Relaxed structures from a DFT study of the hcp Ru(0001) / Mo-terminated A15 Mo3Al(001) junction

They can include metastable forms and reference structures, such as a clean host or a free molecule. Learned potentials proposed many of the starting structures, and made any amorphous part.

The stack (Al16Mo48Ru71), relaxed in r2SCAN under constraints:
135
Lattice="9.8213 0 0 0.1875 9.8177 0 0 0 32" pbc="T T F"
Ru 8.304 0.439 6.5
Ru 1.115 1.093 6.5
Ru 3.746 1.748 6.5
Ru 6.378 2.402 6.5
Ru 9.009 3.057 6.5
Ru 1.819 3.711 6.5
Ru 4.451 4.366 6.5
Ru 7.082 5.02 6.5
Ru 9.714 5.675 6.5
Ru 2.524 6.329 6.5
Ru 5.156 6.984 6.5
Ru 7.787 7.638 6.5
Ru 0.597 8.293 6.5
Ru 3.229 8.947 6.5
Ru 5.86 9.602 6.5
Ru 2.629 0.652 8.622
Ru 5.261 1.307 8.622
Ru 7.892 1.961 8.622
Ru 0.702 2.616 8.622
Ru 3.334 3.27 8.622
Ru 5.965 3.925 8.622
Ru 8.597 4.579 8.622
Ru 1.407 5.234 8.622
Ru 4.039 5.888 8.622
Ru 6.67 6.543 8.622
Ru 9.302 7.197 8.622
Ru 2.112 7.852 8.622
Ru 4.743 8.506 8.622
Ru 7.375 9.161 8.622
Ru 10.006 9.815 8.622
Ru 1.104 1.088 10.737
Ru 3.754 1.724 10.738
Ru 6.387 2.385 10.734
Ru 9.006 3.059 10.739
Ru 1.814 3.717 10.747
Ru 4.451 4.358 10.728
Ru 7.089 5.029 10.74
Ru 9.729 5.695 10.735
Ru 2.533 6.33 10.73
Ru 5.168 6.978 10.738
Ru 7.799 7.637 10.731
Ru 0.602 8.297 10.748
Ru 8.307 0.447 10.752
Ru 3.229 8.951 10.762
Ru 5.852 9.603 10.769
Ru 3.298 3.24 12.829
Ru 5.983 3.914 12.83
Ru 4.06 5.873 12.842
Ru 2.607 0.633 12.886
Ru 5.267 1.288 12.922
Ru 7.875 1.978 12.873
Ru 0.725 2.646 12.854
Ru 8.617 4.622 12.852
Ru 1.429 5.213 12.87
Ru 6.708 6.543 12.876
Ru 9.295 7.239 12.906
Ru 2.11 7.847 12.874
Ru 4.739 8.494 12.915
Ru 7.361 9.154 12.877
Ru 9.991 9.795 12.892
Ru 1.021 1.162 14.926
Ru 9.036 3.14 14.886
Ru 4.433 4.273 14.854
Ru 2.653 6.311 14.911
Ru 8.279 0.52 14.979
Ru 3.738 1.679 14.972
Ru 6.373 2.452 15.025
Mo 7.077 4.945 14.963
Ru 9.777 5.739 14.955
Ru 5.198 6.847 14.961
Ru 7.783 7.656 15.07
Ru 0.65 8.328 15.079
Mo 3.088 8.98 15.086
Mo 5.904 9.533 15.078
Mo 1.844 3.755 15.606
Al 1.96 1.341 17.164
Al 6.826 1.277 17.181
Mo 4.291 5.109 17.237
Al 1.807 6.225 17.178
Al 6.747 6.324 17.174
Mo 9.273 0.006 17.274
Mo 4.321 0.175 17.35
Mo 9.294 2.445 17.263
Mo 4.366 2.652 17.259
Mo 9.211 4.911 17.257
Mo 9.237 7.384 17.284
Mo 4.324 7.574 17.269
Mo 6.787 3.797 18.222
Mo 1.86 3.778 18.332
Mo 1.963 8.693 18.272
Mo 6.888 8.702 18.31
Mo 0.627 1.315 19.647
Mo 7.98 1.314 19.644
Mo 5.592 6.237 19.636
Mo 8.04 6.224 19.648
Mo 3.072 1.34 19.657
Mo 5.534 1.339 19.663
Al 4.335 3.791 19.675
Al 9.229 3.765 19.687
Mo 0.68 6.214 19.653
Mo 3.129 6.235 19.652
Al 4.426 8.689 19.712
Al 9.337 8.673 19.697
Mo 6.784 3.782 20.844
Mo 1.878 3.781 20.886
Mo 1.969 8.686 20.858
Mo 6.885 8.689 20.864
Mo 4.264 0.098 22.122
Mo 9.175 0.098 22.122
Al 1.829 1.326 22.122
Al 6.739 1.326 22.122
Mo 4.304 2.554 22.122
Mo 9.215 2.554 22.122
Mo 4.358 5.007 22.122
Mo 9.268 5.007 22.122
Al 1.923 6.235 22.122
Al 6.833 6.235 22.122
Mo 4.398 7.463 22.122
Mo 9.309 7.463 22.122
Mo 1.876 3.781 23.364
Mo 6.786 3.781 23.364
Mo 1.969 8.689 23.364
Mo 6.88 8.689 23.364
Mo 0.602 1.323 24.606
Mo 3.056 1.329 24.606
Mo 5.513 1.323 24.606
Mo 7.966 1.329 24.606
Al 4.331 3.781 24.606
Al 9.242 3.781 24.606
Mo 0.696 6.232 24.606
Mo 3.149 6.238 24.606
Mo 5.606 6.232 24.606
Mo 8.06 6.238 24.606
Al 4.425 8.689 24.606
Al 9.335 8.689 24.606

The stack (Al16Mo48Ru71), relaxed in r2SCAN under constraints:
135
Lattice="9.8213 0 0 0.1875 9.8177 0 0 0 32" pbc="T T F"
Ru 8.304 0.439 6.5
Ru 1.115 1.093 6.5
Ru 3.746 1.748 6.5
Ru 6.378 2.402 6.5
Ru 9.009 3.057 6.5
Ru 1.819 3.711 6.5
Ru 4.451 4.366 6.5
Ru 7.082 5.02 6.5
Ru 9.714 5.675 6.5
Ru 2.524 6.329 6.5
Ru 5.156 6.984 6.5
Ru 7.787 7.638 6.5
Ru 0.597 8.293 6.5
Ru 3.229 8.947 6.5
Ru 5.86 9.602 6.5
Ru 2.629 0.652 8.622
Ru 5.261 1.307 8.622
Ru 7.892 1.961 8.622
Ru 0.702 2.616 8.622
Ru 3.334 3.27 8.622
Ru 5.965 3.925 8.622
Ru 8.597 4.579 8.622
Ru 1.407 5.234 8.622
Ru 4.039 5.888 8.622
Ru 6.67 6.543 8.622
Ru 9.302 7.197 8.622
Ru 2.112 7.852 8.622
Ru 4.743 8.506 8.622
Ru 7.375 9.161 8.622
Ru 10.006 9.815 8.622
Ru 8.314 0.425 10.733
Ru 1.115 1.093 10.738
Ru 3.741 1.756 10.75
Ru 6.381 2.391 10.725
Ru 9.015 3.069 10.74
Ru 1.839 3.728 10.732
Ru 4.451 4.365 10.73
Ru 7.099 5.02 10.742
Ru 9.725 5.68 10.73
Ru 5.153 6.995 10.746
Ru 0.593 8.299 10.746
Ru 3.233 8.941 10.739
Ru 5.863 9.582 10.75
Ru 2.529 6.324 10.762
Ru 7.784 7.636 10.772
Ru 5.223 1.279 12.833
Ru 7.912 1.953 12.828
Ru 5.991 3.9 12.827
Ru 9.802 0.013 12.869
Ru 2.659 0.672 12.852
Ru 0.725 2.654 12.854
Ru 3.356 3.25 12.884
Ru 8.634 4.588 12.883
Ru 1.398 5.266 12.91
Ru 4.035 5.887 12.877
Ru 6.661 6.534 12.904
Ru 9.292 7.196 12.887
Ru 2.089 7.843 12.888
Ru 4.722 8.482 12.881
Ru 7.383 9.149 12.922
Ru 1.158 1.164 14.878
Ru 6.368 2.299 14.859
Ru 4.586 4.321 14.898
Ru 7.101 4.912 14.949
Ru 3.175 8.996 14.94
Ru 8.311 0.513 15.026
Mo 9.004 2.999 14.958
Ru 1.888 3.771 14.97
Mo 2.619 6.35 15.035
Ru 0.568 8.391 14.98
Ru 5.836 9.535 14.977
Ru 9.712 5.714 15.078
Ru 5.09 6.992 15.106
Mo 7.813 7.557 15.065
Mo 3.768 1.803 15.615
Mo 6.17 3.164 17.234
Al 3.683 4.275 17.163
Al 8.623 4.387 17.165
Al 8.882 9.146 17.185
Al 4.021 9.212 17.192
Mo 1.347 0.495 17.259
Mo 6.248 0.703 17.259
Mo 1.271 2.959 17.259
Mo 1.309 5.444 17.307
Mo 6.187 5.625 17.26
Mo 1.494 7.872 17.296
Mo 6.39 8.048 17.342
Mo 8.668 1.856 18.22
Mo 3.749 1.835 18.338
Mo 3.851 6.737 18.272
Mo 8.745 6.762 18.317
Mo 0.103 4.274 19.644
Mo 5.014 4.29 19.648
Mo 7.477 4.291 19.636
Mo 0.228 9.188 19.647
Al 1.292 1.818 19.688
Al 6.22 1.845 19.676
Mo 2.567 4.268 19.657
Al 1.398 6.728 19.71
Al 6.306 6.743 19.71
Mo 2.697 9.188 19.656
Mo 5.145 9.213 19.66
Mo 7.604 9.208 19.668
Mo 8.667 1.836 20.845
Mo 3.761 1.833 20.889
Mo 3.853 6.741 20.862
Mo 8.765 6.741 20.868
Mo 1.277 0.607 22.125
Mo 6.187 0.607 22.125
Mo 1.33 3.059 22.125
Mo 6.241 3.059 22.125
Al 3.806 4.288 22.125
Al 8.716 4.288 22.125
Mo 1.371 5.516 22.125
Mo 6.281 5.516 22.125
Mo 1.424 7.968 22.125
Mo 6.335 7.968 22.125
Al 3.9 9.196 22.125
Al 8.81 9.196 22.125
Mo 3.759 1.833 23.367
Mo 8.67 1.833 23.367
Mo 3.853 6.742 23.367
Mo 8.763 6.742 23.367
Al 1.304 1.833 24.609
Al 6.214 1.833 24.609
Mo 0.122 4.291 24.609
Mo 2.579 4.284 24.609
Mo 5.033 4.291 24.609
Mo 7.49 4.284 24.609
Al 1.397 6.742 24.609
Al 6.308 6.742 24.609
Mo 0.216 9.2 24.609
Mo 2.673 9.193 24.609
Mo 5.126 9.2 24.609
Mo 7.583 9.193 24.609

The stack (Al16Mo48Ru71), relaxed in r2SCAN under constraints:
135
Lattice="9.8213 0 0 0.1875 9.8177 0 0 0 32" pbc="T T F"
Ru 8.304 0.439 6.5
Ru 1.115 1.093 6.5
Ru 3.746 1.748 6.5
Ru 6.378 2.402 6.5
Ru 9.009 3.057 6.5
Ru 1.819 3.711 6.5
Ru 4.451 4.366 6.5
Ru 7.082 5.02 6.5
Ru 9.714 5.675 6.5
Ru 2.524 6.329 6.5
Ru 5.156 6.984 6.5
Ru 7.787 7.638 6.5
Ru 0.597 8.293 6.5
Ru 3.229 8.947 6.5
Ru 5.86 9.602 6.5
Ru 2.629 0.652 8.622
Ru 5.261 1.307 8.622
Ru 7.892 1.961 8.622
Ru 0.702 2.616 8.622
Ru 3.334 3.27 8.622
Ru 5.965 3.925 8.622
Ru 8.597 4.579 8.622
Ru 1.407 5.234 8.622
Ru 4.039 5.888 8.622
Ru 6.67 6.543 8.622
Ru 9.302 7.197 8.622
Ru 2.112 7.852 8.622
Ru 4.743 8.506 8.622
Ru 7.375 9.161 8.622
Ru 10.006 9.815 8.622
Ru 8.308 0.424 10.732
Ru 3.747 1.759 10.734
Ru 6.38 2.405 10.747
Ru 9.01 3.036 10.73
Ru 1.832 3.718 10.724
Ru 4.467 4.378 10.743
Ru 7.088 5.023 10.727
Ru 9.73 5.67 10.742
Ru 2.527 6.332 10.739
Ru 5.159 6.984 10.745
Ru 3.224 8.946 10.736
Ru 5.847 9.595 10.731
Ru 1.11 1.081 10.753
Ru 7.79 7.637 10.762
Ru 0.594 8.294 10.764
Ru 5.293 1.326 12.835
Ru 0.72 2.612 12.832
Ru 3.35 3.312 12.845
Ru 8.614 4.559 12.833
Ru 2.618 0.663 12.864
Ru 7.861 1.932 12.856
Ru 5.989 3.902 12.866
Ru 1.445 5.23 12.87
Ru 4.032 5.932 12.9
Ru 6.664 6.537 12.87
Ru 9.297 7.181 12.915
Ru 2.094 7.852 12.88
Ru 4.722 8.481 12.879
Ru 7.348 9.138 12.877
Ru 0.187 9.8 12.94
Ru 3.805 1.854 14.859
Ru 9.004 2.952 14.87
Ru 4.512 4.404 14.945
Ru 7.209 4.999 14.908
Ru 9.755 5.546 14.95
Ru 5.753 9.66 14.91
Ru 8.268 0.366 14.978
Mo 1.158 1.218 15.016
Ru 1.863 3.659 14.986
Ru 3.197 9.014 14.964
Ru 2.487 6.371 15.078
Ru 5.204 7.008 15.085
Mo 7.63 7.65 15.08
Mo 0.631 8.183 15.091
Mo 6.386 2.402 15.6
Al 1.44 4.898 17.123
Mo 3.946 1.063 17.231
Mo 3.908 3.532 17.235
Al 6.315 4.853 17.163
Al 1.699 9.668 17.216
Al 6.645 9.789 17.164
Mo 8.874 1.27 17.272
Mo 8.772 3.723 17.25
Mo 3.928 6.003 17.273
Mo 8.851 6.186 17.263
Mo 4.15 8.439 17.266
Mo 9.012 8.61 17.344
Mo 1.474 2.378 18.209
Mo 6.373 2.405 18.329
Mo 1.578 7.282 18.302
Mo 6.47 7.316 18.262
Mo 2.722 4.837 19.632
Mo 5.185 4.827 19.645
Mo 0.279 4.853 19.622
Mo 7.633 4.853 19.646
Mo 2.853 9.748 19.648
Mo 5.316 9.749 19.64
Al 3.915 2.379 19.67
Al 8.844 2.406 19.682
Al 4.021 7.285 19.692
Al 8.931 7.303 19.706
Mo 0.402 9.768 19.666
Mo 7.761 9.77 19.654
Mo 1.471 2.393 20.838
Mo 6.38 2.395 20.882
Mo 1.566 7.3 20.861
Mo 6.474 7.302 20.853
Mo 3.898 1.166 22.119
Mo 8.808 1.166 22.119
Mo 3.951 3.619 22.119
Mo 8.862 3.619 22.119
Al 1.516 4.847 22.119
Al 6.427 4.847 22.119
Mo 3.991 6.075 22.119
Mo 8.902 6.075 22.119
Mo 4.045 8.528 22.119
Mo 8.956 8.528 22.119
Al 1.61 9.756 22.119
Al 6.52 9.756 22.119
Mo 1.469 2.392 23.361
Mo 6.38 2.392 23.361
Mo 1.563 7.301 23.361
Mo 6.473 7.301 23.361
Al 3.924 2.392 24.602
Al 8.835 2.392 24.602
Mo 0.289 4.844 24.602
Mo 5.2 4.844 24.602
Mo 2.743 4.85 24.602
Mo 7.653 4.85 24.602
Al 4.018 7.301 24.602
Al 8.929 7.301 24.602
Mo 0.383 9.752 24.602
Mo 2.836 9.759 24.602
Mo 5.294 9.752 24.602
Mo 7.747 9.759 24.602

The stack (Al16Mo48Ru71), relaxed in r2SCAN under constraints:
135
Lattice="9.8213 0 0 0.1875 9.8177 0 0 0 32" pbc="T T F"
Ru 8.304 0.439 6.5
Ru 1.115 1.093 6.5
Ru 3.746 1.748 6.5
Ru 6.378 2.402 6.5
Ru 9.009 3.057 6.5
Ru 1.819 3.711 6.5
Ru 4.451 4.366 6.5
Ru 7.082 5.02 6.5
Ru 9.714 5.675 6.5
Ru 2.524 6.329 6.5
Ru 5.156 6.984 6.5
Ru 7.787 7.638 6.5
Ru 0.597 8.293 6.5
Ru 3.229 8.947 6.5
Ru 5.86 9.602 6.5
Ru 2.629 0.652 8.622
Ru 5.261 1.307 8.622
Ru 7.892 1.961 8.622
Ru 0.702 2.616 8.622
Ru 3.334 3.27 8.622
Ru 5.965 3.925 8.622
Ru 8.597 4.579 8.622
Ru 1.407 5.234 8.622
Ru 4.039 5.888 8.622
Ru 6.67 6.543 8.622
Ru 9.302 7.197 8.622
Ru 2.112 7.852 8.622
Ru 4.743 8.506 8.622
Ru 7.375 9.161 8.622
Ru 10.006 9.815 8.622
Ru 8.316 0.434 10.721
Ru 1.107 1.092 10.727
Ru 3.748 1.734 10.747
Ru 6.372 2.42 10.717
Ru 9.022 3.074 10.749
Ru 1.817 3.714 10.723
Ru 4.467 4.366 10.745
Ru 7.091 5.012 10.736
Ru 9.722 5.671 10.734
Ru 0.58 8.296 10.729
Ru 3.255 8.924 10.748
Ru 5.839 9.583 10.74
Ru 2.528 6.317 10.768
Ru 5.134 7.001 10.759
Ru 7.791 7.635 10.755
Ru 0.004 0.04 12.836
Ru 5.285 1.307 12.839
Ru 7.885 1.989 12.819
Ru 3.348 3.273 12.845
Ru 2.576 0.621 12.853
Ru 0.753 2.583 12.856
Ru 6.01 3.912 12.886
Ru 8.581 4.643 12.923
Ru 1.398 5.215 12.887
Ru 4.044 5.887 12.917
Ru 6.65 6.525 12.852
Ru 9.301 7.177 12.893
Ru 2.086 7.837 12.875
Ru 7.366 9.171 12.857
Ru 4.759 8.486 12.978
Mo 3.722 1.638 14.841
Ru 8.35 0.54 14.876
Mo 9.083 3.102 14.894
Ru 1.938 3.682 14.946
Mo 7.758 7.704 14.931
Ru 0.501 8.42 14.92
Ru 6.403 2.365 14.988
Ru 4.506 4.264 14.975
Mo 2.413 6.336 15.038
Ru 3.215 8.859 15.017
Ru 5.871 9.658 15.045
Ru 7.045 5.056 15.084
Ru 9.768 5.718 15.127
Ru 5.128 6.96 15.122
Ru 1.085 1.109 15.824
Al 5.986 3.619 17.137
Al 1.036 3.584 17.19
Al 6.204 8.42 17.195
Al 1.36 8.508 17.186
Mo 3.597 0.012 17.31
Mo 8.436 2.265 17.271
Mo 3.506 2.46 17.275
Mo 8.468 4.726 17.301
Mo 3.577 4.926 17.281
Mo 8.683 7.182 17.305
Mo 8.658 9.607 17.266
Mo 3.722 7.336 17.355
Mo 6.001 1.117 18.241
Mo 1.196 6.05 18.28
Mo 6.112 6.025 18.308
Mo 1.09 1.127 18.373
Mo 4.822 3.591 19.642
Al 3.559 1.142 19.713
Al 8.449 1.122 19.694
Mo 2.351 3.588 19.657
Mo 7.26 3.578 19.663
Mo 9.726 3.567 19.672
Al 3.648 6.042 19.726
Al 8.558 6.026 19.715
Mo 2.476 8.509 19.68
Mo 4.939 8.5 19.676
Mo 7.385 8.488 19.664
Mo 9.853 8.495 19.668
Mo 1.093 1.129 20.919
Mo 6.009 1.128 20.862
Mo 1.191 6.036 20.875
Mo 6.103 6.037 20.879
Mo 3.579 2.354 22.141
Mo 8.489 2.354 22.141
Al 1.143 3.583 22.141
Al 6.054 3.583 22.141
Mo 3.619 4.811 22.141
Mo 8.529 4.811 22.141
Mo 3.672 7.263 22.141
Mo 8.583 7.263 22.141
Al 1.237 8.491 22.141
Al 6.148 8.491 22.141
Mo 3.713 9.72 22.141
Mo 8.623 9.72 22.141
Mo 1.097 1.128 23.383
Mo 6.007 1.128 23.383
Mo 1.19 6.037 23.383
Mo 6.101 6.037 23.383
Al 3.552 1.128 24.625
Al 8.463 1.128 24.625
Mo 2.37 3.586 24.625
Mo 4.827 3.579 24.625
Mo 7.281 3.586 24.625
Mo 9.738 3.579 24.625
Al 3.646 6.037 24.625
Al 8.556 6.037 24.625
Mo 2.464 8.495 24.625
Mo 4.921 8.488 24.625
Mo 7.375 8.495 24.625
Mo 9.832 8.488 24.625

The stack (Al16Mo48Ru72), relaxed in r2SCAN under constraints:
136
Lattice="9.8213 0 0 0.1875 9.8177 0 0 0 32" pbc="T T F"
Ru 8.304 0.439 6.5
Ru 1.115 1.093 6.5
Ru 3.746 1.748 6.5
Ru 6.378 2.402 6.5
Ru 9.009 3.057 6.5
Ru 1.819 3.711 6.5
Ru 4.451 4.366 6.5
Ru 7.082 5.02 6.5
Ru 9.714 5.675 6.5
Ru 2.524 6.329 6.5
Ru 5.156 6.984 6.5
Ru 7.787 7.638 6.5
Ru 0.597 8.293 6.5
Ru 3.229 8.947 6.5
Ru 5.86 9.602 6.5
Ru 2.629 0.652 8.622
Ru 5.261 1.307 8.622
Ru 7.892 1.961 8.622
Ru 0.702 2.616 8.622
Ru 3.334 3.27 8.622
Ru 5.965 3.925 8.622
Ru 8.597 4.579 8.622
Ru 1.407 5.234 8.622
Ru 4.039 5.888 8.622
Ru 6.67 6.543 8.622
Ru 9.302 7.197 8.622
Ru 2.112 7.852 8.622
Ru 4.743 8.506 8.622
Ru 7.375 9.161 8.622
Ru 10.006 9.815 8.622
Ru 8.322 0.44 10.723
Ru 1.111 1.107 10.748
Ru 3.745 1.724 10.719
Ru 6.394 2.443 10.735
Ru 9.033 3.088 10.724
Ru 9.723 5.672 10.705
Ru 5.136 6.966 10.707
Ru 7.763 7.655 10.698
Ru 0.618 8.297 10.729
Ru 3.225 8.912 10.739
Ru 5.85 9.589 10.678
Ru 1.794 3.707 10.751
Ru 4.465 4.339 10.776
Ru 7.063 5.03 10.77
Ru 2.502 6.326 10.765
Ru 5.36 1.267 12.743
Ru 2.652 0.628 12.829
Ru 7.914 1.966 12.792
Ru 3.243 3.165 12.819
Ru 6.642 6.599 12.807
Ru 9.278 7.287 12.757
Ru 4.822 8.48 12.836
Ru 7.346 9.266 12.844
Ru 8.574 4.754 12.859
Ru 1.359 5.216 12.874
Ru 3.963 5.848 12.869
Ru 10.001 9.792 12.855
Ru 6.018 3.922 13.017
Ru 2.052 7.85 12.961
Ru 0.718 2.662 13.059
Ru 8.577 3.482 14.942
Ru 4.022 4.151 14.899
Ru 8.572 8.607 14.928
Ru 3.536 8.93 14.93
Mo 4.647 1.51 15.03
Ru 9.816 6.311 15.019
Ru 5.006 6.737 14.953
Ru 9.649 1.1 15.114
Ru 7.086 1.234 15.071
Ru 2.235 1.693 15.096
Ru 7.339 5.779 15.072
Ru 2.536 6.181 15.052
Mo 1.198 3.912 15.829
Mo 1.204 8.657 15.89
Mo 6.161 8.764 15.943
Ru 6.172 3.671 16.154
Mo 8.589 4.95 17.332
Al 6.108 6.222 17.291
Al 1.208 6.259 17.322
Mo 8.554 7.406 17.302
Mo 3.688 7.504 17.338
Mo 3.521 0.148 17.371
Mo 8.439 0.063 17.365
Al 1.101 1.327 17.354
Al 6.012 1.32 17.404
Mo 8.505 2.504 17.386
Mo 3.578 2.608 17.366
Mo 3.652 5.053 17.354
Mo 1.159 3.797 18.477
Mo 1.226 8.69 18.487
Mo 6.141 8.679 18.503
Mo 6.085 3.784 18.583
Mo 2.325 1.337 19.809
Mo 4.784 1.335 19.816
Mo 7.242 1.322 19.816
Mo 9.7 1.314 19.805
Al 3.606 3.793 19.82
Al 8.536 3.777 19.821
Mo 2.429 6.247 19.786
Mo 4.89 6.243 19.784
Mo 7.334 6.227 19.781
Mo 9.797 6.234 19.791
Al 3.692 8.697 19.815
Al 8.606 8.675 19.806
Mo 1.158 3.79 21.036
Mo 1.242 8.692 21.045
Mo 6.066 3.785 21.078
Mo 6.156 8.696 21.05
Mo 3.541 0.105 22.277
Mo 8.452 0.105 22.277
Al 1.106 1.333 22.277
Al 6.016 1.333 22.277
Mo 3.581 2.561 22.277
Mo 8.492 2.561 22.277
Mo 3.635 5.014 22.277
Mo 8.545 5.014 22.277
Al 1.2 6.242 22.277
Al 6.11 6.242 22.277
Mo 3.675 7.47 22.277
Mo 8.586 7.47 22.277
Mo 1.153 3.788 23.518
Mo 6.063 3.788 23.518
Mo 1.246 8.696 23.518
Mo 6.157 8.696 23.518
Mo 2.333 1.336 24.76
Mo 4.79 1.33 24.76
Mo 7.243 1.336 24.76
Mo 9.7 1.33 24.76
Al 3.608 3.788 24.76
Al 8.519 3.788 24.76
Mo 2.426 6.245 24.76
Mo 4.883 6.239 24.76
Mo 7.337 6.245 24.76
Mo 9.794 6.239 24.76
Al 3.702 8.696 24.76
Al 8.612 8.696 24.76

The stack (Al16Mo48Ru72), relaxed in r2SCAN under constraints:
136
Lattice="9.8213 0 0 0.1875 9.8177 0 0 0 32" pbc="T T F"
Ru 8.304 0.439 6.5
Ru 1.115 1.093 6.5
Ru 3.746 1.748 6.5
Ru 6.378 2.402 6.5
Ru 9.009 3.057 6.5
Ru 1.819 3.711 6.5
Ru 4.451 4.366 6.5
Ru 7.082 5.02 6.5
Ru 9.714 5.675 6.5
Ru 2.524 6.329 6.5
Ru 5.156 6.984 6.5
Ru 7.787 7.638 6.5
Ru 0.597 8.293 6.5
Ru 3.229 8.947 6.5
Ru 5.86 9.602 6.5
Ru 2.629 0.652 8.622
Ru 5.261 1.307 8.622
Ru 7.892 1.961 8.622
Ru 0.702 2.616 8.622
Ru 3.334 3.27 8.622
Ru 5.965 3.925 8.622
Ru 8.597 4.579 8.622
Ru 1.407 5.234 8.622
Ru 4.039 5.888 8.622
Ru 6.67 6.543 8.622
Ru 9.302 7.197 8.622
Ru 2.112 7.852 8.622
Ru 4.743 8.506 8.622
Ru 7.375 9.161 8.622
Ru 10.006 9.815 8.622
Ru 8.304 0.407 10.748
Ru 1.102 1.099 10.717
Ru 3.755 1.763 10.727
Ru 9.015 3.019 10.715
Ru 1.829 3.746 10.741
Ru 4.472 4.391 10.726
Ru 7.056 5.015 10.726
Ru 5.159 6.976 10.696
Ru 0.578 8.283 10.724
Ru 3.213 8.972 10.715
Ru 5.891 9.593 10.704
Ru 6.382 2.407 10.755
Ru 9.724 5.656 10.77
Ru 2.507 6.344 10.763
Ru 7.769 7.633 10.752
Ru 5.235 1.234 12.837
Ru 0.773 2.629 12.787
Ru 3.344 3.297 12.812
Ru 8.498 4.463 12.759
Ru 6.63 6.517 12.841
Ru 2.086 7.918 12.81
Ru 4.774 8.555 12.759
Ru 2.591 0.785 12.862
Ru 7.932 1.938 12.874
Ru 4.008 6.039 12.859
Ru 9.232 7.149 12.857
Ru 7.332 9.132 12.923
Ru 0.265 9.777 12.862
Ru 5.993 3.963 13.001
Ru 1.432 5.251 12.979
Ru 9.108 5.259 14.915
Ru 3.983 9.747 14.9
Ru 8.51 0.262 14.954
Mo 5.099 2.372 14.996
Ru 4.171 4.781 14.96
Ru 5.224 7.388 15.004
Ru 7.772 7.43 15.034
Ru 0.42 7.913 15.009
Ru 0.071 2.374 15.145
Ru 2.557 2.595 15.126
Ru 2.75 7.007 15.051
Ru 7.452 2.95 15.163
Mo 6.227 0.047 15.923
Mo 1.374 0.198 15.891
Mo 1.529 4.955 15.929
Ru 6.502 5.166 16.079
Mo 8.84 3.841 17.329
Mo 4.004 6.191 17.34
Al 1.544 7.468 17.32
Al 6.454 7.493 17.312
Mo 3.975 8.642 17.302
Mo 3.854 1.306 17.353
Mo 8.733 1.366 17.399
Al 1.405 2.558 17.399
Al 6.331 2.559 17.39
Mo 3.888 3.734 17.4
Mo 8.921 6.29 17.364
Mo 8.924 8.741 17.351
Mo 1.366 0.101 18.499
Mo 6.266 0.097 18.505
Mo 1.509 5.018 18.524
Mo 6.412 5.035 18.534
Al 3.831 0.092 19.805
Al 8.742 0.109 19.828
Mo 0.203 2.561 19.817
Mo 2.657 2.555 19.821
Mo 5.113 2.551 19.814
Mo 7.563 2.576 19.815
Al 3.946 5.013 19.829
Al 8.858 5.02 19.813
Mo 0.309 7.475 19.797
Mo 2.756 7.466 19.789
Mo 5.218 7.462 19.793
Mo 7.669 7.471 19.788
Mo 1.386 0.107 21.052
Mo 6.289 0.105 21.054
Mo 1.484 5.017 21.059
Mo 6.397 5.02 21.069
Mo 3.869 1.333 22.282
Mo 8.78 1.333 22.282
Al 1.434 2.562 22.282
Al 6.345 2.562 22.282
Mo 3.909 3.79 22.282
Mo 8.82 3.79 22.282
Mo 3.963 6.242 22.282
Mo 8.874 6.242 22.282
Al 1.528 7.47 22.282
Al 6.438 7.47 22.282
Mo 4.003 8.698 22.282
Mo 8.914 8.698 22.282
Mo 1.387 0.107 23.524
Mo 6.298 0.107 23.524
Mo 1.481 5.016 23.524
Mo 6.391 5.016 23.524
Al 3.842 0.107 24.765
Al 8.753 0.107 24.765
Mo 0.207 2.558 24.765
Mo 2.661 2.565 24.765
Mo 5.118 2.558 24.765
Mo 7.571 2.565 24.765
Al 3.936 5.016 24.765
Al 8.847 5.016 24.765
Mo 0.301 7.467 24.765
Mo 2.755 7.474 24.765
Mo 5.212 7.467 24.765
Mo 7.665 7.474 24.765
